Relaxed crystal structures

Na2Ba3Pd (Cmmm), relaxed in r2SCAN:
{"group": "Cmmm", "cell": {"a": 6.36, "b": 19.975, "c": 4.513}, "sites": [["Na", "4i", 0, 0.2043, 0], ["Ba", "2a", 0, 0, 0], ["Ba", "4j", 0, 0.3885, 0.5], ["Pd", "2b", 0.5, 0, 0]]}

Na2Sr3Pt (Cmmm), relaxed in r2SCAN:
{"group": "Cmmm", "cell": {"a": 6.023, "b": 19.266, "c": 4.32}, "sites": [["Na", "4i", 0, 0.2028, 0], ["Sr", "2a", 0, 0, 0], ["Sr", "4j", 0, 0.3928, 0.5], ["Pt", "2b", 0.5, 0, 0]]}

Th3Hg2C (Cmmm), relaxed in r2SCAN:
{"group": "Cmmm", "cell": {"a": 5.109, "b": 16.063, "c": 3.687}, "sites": [["Th", "2a", 0, 0, 0], ["Th", "4j", 0, 0.3874, 0.5], ["Hg", "4i", 0, 0.198, 0], ["C", "2b", 0.5, 0, 0]]}

Th3Hg2C (Pmmn), relaxed in r2SCAN:
{"group": "Pmmn", "origin": 1, "cell": {"a": 5.108, "b": 16.046, "c": 3.692}, "sites": [["Th", "2a", 0, 0, 0.0598], ["Th", "4e", 0, 0.3873, 0.4573], ["Hg", "4e", 0, 0.1979, 0.0067], ["C", "2b", 0, 0.5, 0.953]]}

Th3Hg2C (Pmmn), relaxed in PBEsol:
{"group": "Pmmn", "origin": 1, "cell": {"a": 5.057, "b": 15.929, "c": 3.596}, "sites": [["Th", "2a", 0, 0, 0.0423], ["Th", "4e", 0, 0.3869, 0.4719], ["Hg", "4e", 0, 0.1987, 0.0037], ["C", "2b", 0, 0.5, 0.9687]]}
